Relaxed structures from a DFT study of SiH4 adsorbed on bare AlN(10-10)

They can include metastable forms and reference structures, such as a clean host or a free molecule. Learned potentials proposed many of the starting structures, and made any amorphous part.

A slab (Al48H4N48Si), relaxed in r2SCAN+rVV10 with the first 48 atoms held:
101
Lattice="10.556 0 0 -4.6852 8.7729 0 0 0 26" pbc="T T F"
N 8.3 0.931 5.001
N 0.482 2.393 5
N 3.22 3.856 5
N 5.958 5.318 5
N -1.861 6.78 5
N 0.877 8.242 5
Al 1.306 0.851 5.201
Al 4.044 2.313 5.201
Al 6.782 3.775 5.202
Al -1.037 5.237 5.201
Al 1.701 6.699 5.201
Al 4.439 8.161 5.201
Al 6.656 0.716 5.763
N 3.024 0.928 5.84
Al -1.162 2.178 5.763
N 5.762 2.39 5.841
Al 1.576 3.64 5.763
N -2.057 3.853 5.841
Al 4.313 5.102 5.763
N 0.681 5.315 5.84
Al -3.505 6.564 5.763
N 3.419 6.777 5.84
Al -0.767 8.026 5.763
N -4.399 8.239 5.84
N 6.92 0.221 7.64
N -0.898 1.683 7.64
N 1.84 3.146 7.64
N 4.577 4.608 7.64
N -3.241 6.07 7.64
N -0.503 7.532 7.64
Al -0.009 0.019 7.68
Al 2.728 1.482 7.68
Al 5.466 2.944 7.681
Al -2.352 4.406 7.681
Al 0.386 5.868 7.68
Al 3.123 7.33 7.68
Al 5.277 0.003 8.512
N 1.644 0.218 8.535
Al 8.015 1.465 8.512
N 4.381 1.681 8.535
Al 0.197 2.927 8.512
N 7.119 3.143 8.536
Al 2.934 4.389 8.512
N -0.699 4.605 8.535
Al 5.673 5.851 8.512
N 2.038 6.067 8.535
Al -2.146 7.314 8.512
N 4.777 7.529 8.535
Al 1.369 0.733 10.346
N 8.289 0.948 10.322
Al 4.107 2.195 10.347
N 0.473 2.411 10.321
Al 6.844 3.661 10.347
N 3.212 3.874 10.322
Al -0.976 5.123 10.344
N 5.951 5.339 10.324
Al 1.761 6.585 10.346
N -1.87 6.798 10.321
Al 4.501 8.044 10.346
N 0.862 8.259 10.326
Al 6.635 0.749 11.175
N 3.011 0.954 11.216
Al -1.181 2.21 11.173
N 5.751 2.415 11.22
Al 1.559 3.673 11.172
N -2.066 3.876 11.22
Al 4.297 5.138 11.173
N 0.667 5.336 11.218
Al -3.517 6.604 11.186
N 3.404 6.8 11.218
Al -0.794 8.058 11.189
N -4.414 8.264 11.215
N 6.931 0.198 13.015
N -0.887 1.663 13.012
N 1.851 3.124 13.011
N 4.592 4.585 13.013
N -3.225 6.051 13.013
N -0.499 7.507 13.024
Al 2.742 1.441 13.092
Al 5.485 2.911 13.097
Al -2.338 4.377 13.088
Al 0.404 5.84 13.085
Al 3.141 7.297 13.096
Al -4.67 8.759 13.092
Al 5.209 0.12 13.648
Al 7.952 1.582 13.65
Al 0.135 3.043 13.645
Al 2.874 4.505 13.646
Al 5.613 5.972 13.645
Al -2.204 7.414 13.747
N 1.651 0.204 13.855
N 4.389 1.665 13.858
N 7.132 3.127 13.864
N -0.689 4.591 13.878
N 2.047 6.046 13.86
N 4.786 7.513 13.857
H -2.032 6.725 15.497
H 0.24 6.096 16.153
Si -1.187 5.933 16.48
H -1.716 4.564 16.576
H -1.499 6.677 17.731

A slab (Al48H4N48Si), relaxed in r2SCAN+rVV10 with the first 48 atoms held:
101
Lattice="10.556 0 0 -4.6852 8.7729 0 0 0 26" pbc="T T F"
N 8.3 0.931 5.001
N 0.482 2.393 5
N 3.22 3.856 5
N 5.958 5.318 5
N -1.861 6.78 5
N 0.877 8.242 5
Al 1.306 0.851 5.201
Al 4.044 2.313 5.201
Al 6.782 3.775 5.202
Al -1.037 5.237 5.201
Al 1.701 6.699 5.201
Al 4.439 8.161 5.201
Al 6.656 0.716 5.763
N 3.024 0.928 5.84
Al -1.162 2.178 5.763
N 5.762 2.39 5.841
Al 1.576 3.64 5.763
N -2.057 3.853 5.841
Al 4.313 5.102 5.763
N 0.681 5.315 5.84
Al -3.505 6.564 5.763
N 3.419 6.777 5.84
Al -0.767 8.026 5.763
N -4.399 8.239 5.84
N 6.92 0.221 7.64
N -0.898 1.683 7.64
N 1.84 3.146 7.64
N 4.577 4.608 7.64
N -3.241 6.07 7.64
N -0.503 7.532 7.64
Al -0.009 0.019 7.68
Al 2.728 1.482 7.68
Al 5.466 2.944 7.681
Al -2.352 4.406 7.681
Al 0.386 5.868 7.68
Al 3.123 7.33 7.68
Al 5.277 0.003 8.512
N 1.644 0.218 8.535
Al 8.015 1.465 8.512
N 4.381 1.681 8.535
Al 0.197 2.927 8.512
N 7.119 3.143 8.536
Al 2.934 4.389 8.512
N -0.699 4.605 8.535
Al 5.673 5.851 8.512
N 2.038 6.067 8.535
Al -2.146 7.314 8.512
N 4.777 7.529 8.535
Al 1.368 0.737 10.344
N 8.291 0.95 10.321
Al 4.105 2.196 10.348
N 0.472 2.411 10.321
Al 6.843 3.657 10.347
N 3.206 3.872 10.326
Al -0.973 5.12 10.346
N 5.946 5.334 10.322
Al 1.764 6.583 10.348
N -1.868 6.799 10.321
Al 4.499 8.046 10.344
N 0.87 8.263 10.326
Al 6.644 0.753 11.184
N 3.009 0.952 11.222
Al -1.182 2.214 11.18
N 5.748 2.413 11.22
Al 1.551 3.671 11.184
N -2.07 3.879 11.213
Al 4.292 5.136 11.175
N 0.67 5.339 11.22
Al -3.522 6.596 11.17
N 3.407 6.802 11.222
Al -0.784 8.063 11.175
N -4.41 8.259 11.21
N 6.939 0.204 13.028
N -0.887 1.662 12.997
N 1.843 3.12 13.028
N 4.588 4.585 13.015
N -3.229 6.047 13.007
N -0.49 7.51 13.015
Al 2.743 1.449 13.1
Al 5.488 2.91 13.096
Al -2.333 4.37 13.087
Al 0.401 5.831 13.096
Al 3.142 7.3 13.099
Al -4.677 8.759 13.071
Al 5.611 5.968 13.645
Al -2.209 7.429 13.645
Al 5.217 0.123 13.651
Al 7.967 1.582 13.695
Al 0.126 3.032 13.695
Al 2.869 4.506 13.651
N 1.646 0.197 13.864
N 4.389 1.664 13.865
N 7.129 3.13 13.858
N -0.694 4.589 13.859
N 2.048 6.051 13.865
N 4.793 7.515 13.864
H 8.566 1.138 15.669
H 0.151 2.284 15.672
Si 9.818 1.37 16.462
H 10.499 0.095 16.733
H 9.422 2.103 17.685

A slab (Al48H4N48Si), relaxed in r2SCAN+rVV10 with the first 48 atoms held:
101
Lattice="10.556 0 0 -4.6852 8.7729 0 0 0 26" pbc="T T F"
N 8.3 0.931 5.001
N 0.482 2.393 5
N 3.22 3.856 5
N 5.958 5.318 5
N -1.861 6.78 5
N 0.877 8.242 5
Al 1.306 0.851 5.201
Al 4.044 2.313 5.201
Al 6.782 3.775 5.202
Al -1.037 5.237 5.201
Al 1.701 6.699 5.201
Al 4.439 8.161 5.201
Al 6.656 0.716 5.763
N 3.024 0.928 5.84
Al -1.162 2.178 5.763
N 5.762 2.39 5.841
Al 1.576 3.64 5.763
N -2.057 3.853 5.841
Al 4.313 5.102 5.763
N 0.681 5.315 5.84
Al -3.505 6.564 5.763
N 3.419 6.777 5.84
Al -0.767 8.026 5.763
N -4.399 8.239 5.84
N 6.92 0.221 7.64
N -0.898 1.683 7.64
N 1.84 3.146 7.64
N 4.577 4.608 7.64
N -3.241 6.07 7.64
N -0.503 7.532 7.64
Al -0.009 0.019 7.68
Al 2.728 1.482 7.68
Al 5.466 2.944 7.681
Al -2.352 4.406 7.681
Al 0.386 5.868 7.68
Al 3.123 7.33 7.68
Al 5.277 0.003 8.512
N 1.644 0.218 8.535
Al 8.015 1.465 8.512
N 4.381 1.681 8.535
Al 0.197 2.927 8.512
N 7.119 3.143 8.536
Al 2.934 4.389 8.512
N -0.699 4.605 8.535
Al 5.673 5.851 8.512
N 2.038 6.067 8.535
Al -2.146 7.314 8.512
N 4.777 7.529 8.535
Al 1.37 0.733 10.346
N 8.288 0.949 10.323
Al 4.106 2.196 10.345
N 0.473 2.41 10.322
Al 6.844 3.657 10.347
N 3.21 3.873 10.322
Al -0.975 5.122 10.346
N 5.949 5.335 10.322
Al 1.763 6.584 10.346
N -1.869 6.8 10.324
Al 4.5 8.046 10.346
N 0.868 8.259 10.32
Al 6.633 0.747 11.182
N 3.012 0.952 11.217
Al -1.181 2.212 11.173
N 5.748 2.414 11.217
Al 1.556 3.675 11.174
N -2.069 3.876 11.219
Al 4.295 5.138 11.174
N 0.668 5.338 11.217
Al -3.523 6.599 11.173
N 3.407 6.801 11.217
Al -0.78 8.063 11.183
N -4.412 8.263 11.219
N 6.929 0.199 13.014
N -0.884 1.661 13.013
N 1.853 3.121 13.012
N 4.591 4.583 13.012
N -3.229 6.046 13.013
N -0.489 7.513 13.015
Al 2.753 1.447 13.089
Al 5.481 2.904 13.089
Al 8.22 4.372 13.096
Al 0.401 5.838 13.093
Al 3.14 7.301 13.093
Al -4.675 8.76 13.096
Al 7.951 1.581 13.643
Al 0.135 3.046 13.648
Al 2.872 4.508 13.645
Al 5.608 5.97 13.648
Al -2.207 7.431 13.644
Al 5.227 0.099 13.722
N 1.656 0.202 13.861
N 4.391 1.663 13.864
N 7.126 3.123 13.861
N -0.69 4.588 13.861
N 2.049 6.049 13.856
N 4.786 7.513 13.86
H 0.821 8.36 15.537
H 3.518 0.621 16.514
H 5.721 1.817 16.519
Si 4.986 0.544 16.608
H 0.702 8.572 17.831

A slab (Al48H4N48Si), relaxed in r2SCAN+rVV10 with the first 48 atoms held:
101
Lattice="10.556 0 0 -4.6852 8.7729 0 0 0 26" pbc="T T F"
N 8.3 0.931 5.001
N 0.482 2.393 5
N 3.22 3.856 5
N 5.958 5.318 5
N -1.861 6.78 5
N 0.877 8.242 5
Al 1.306 0.851 5.201
Al 4.044 2.313 5.201
Al 6.782 3.775 5.202
Al -1.037 5.237 5.201
Al 1.701 6.699 5.201
Al 4.439 8.161 5.201
Al 6.656 0.716 5.763
N 3.024 0.928 5.84
Al -1.162 2.178 5.763
N 5.762 2.39 5.841
Al 1.576 3.64 5.763
N -2.057 3.853 5.841
Al 4.313 5.102 5.763
N 0.681 5.315 5.84
Al -3.505 6.564 5.763
N 3.419 6.777 5.84
Al -0.767 8.026 5.763
N -4.399 8.239 5.84
N 6.92 0.221 7.64
N -0.898 1.683 7.64
N 1.84 3.146 7.64
N 4.577 4.608 7.64
N -3.241 6.07 7.64
N -0.503 7.532 7.64
Al -0.009 0.019 7.68
Al 2.728 1.482 7.68
Al 5.466 2.944 7.681
Al -2.352 4.406 7.681
Al 0.386 5.868 7.68
Al 3.123 7.33 7.68
Al 5.277 0.003 8.512
N 1.644 0.218 8.535
Al 8.015 1.465 8.512
N 4.381 1.681 8.535
Al 0.197 2.927 8.512
N 7.119 3.143 8.536
Al 2.934 4.389 8.512
N -0.699 4.605 8.535
Al 5.673 5.851 8.512
N 2.038 6.067 8.535
Al -2.146 7.314 8.512
N 4.777 7.529 8.535
Al 1.364 0.742 10.328
N 8.295 0.951 10.326
Al 4.106 2.195 10.341
N 0.472 2.413 10.32
Al 6.84 3.663 10.347
N 3.206 3.871 10.326
Al -0.976 5.123 10.344
N 5.951 5.344 10.328
Al 1.762 6.588 10.347
N -1.869 6.796 10.313
Al 4.502 8.044 10.34
N 0.859 8.262 10.328
Al 6.636 0.748 11.178
N 3.001 0.937 11.212
Al -1.18 2.228 11.185
N 5.743 2.413 11.218
Al 1.543 3.683 11.185
N 8.48 3.883 11.214
Al 4.297 5.137 11.178
N 0.667 5.348 11.214
Al -3.496 6.591 11.204
N 3.41 6.804 11.218
Al -0.794 8.034 11.204
N -4.393 8.263 11.212
N 6.933 0.198 13.021
Al 2.787 1.475 13.012
N -0.877 1.656 13.009
N 1.851 3.113 13.008
N 4.59 4.583 13.021
N -3.217 6.08 13.026
N -0.524 7.518 13.026
Al 5.834 8.741 13.012
Al 5.484 2.908 13.097
Al -2.329 4.386 13.095
Al 0.39 5.838 13.095
Al 3.143 7.295 13.097
Al 7.956 1.588 13.646
Al 2.865 4.507 13.646
Al 5.212 0.098 13.658
Al 5.63 5.958 13.658
Al 0.147 3.021 13.763
N 7.13 3.128 13.849
N -0.684 4.577 13.84
N 2.045 6.05 13.849
N 1.632 0.24 13.911
N 4.385 1.649 13.853
N 4.801 7.509 13.852
Al -2.129 7.282 13.982
H 0.61 2.157 15.381
Si 1.347 0.774 15.523
H -2.03 7.097 15.575
H 0.361 0.005 16.304
H 2.535 1.163 16.305
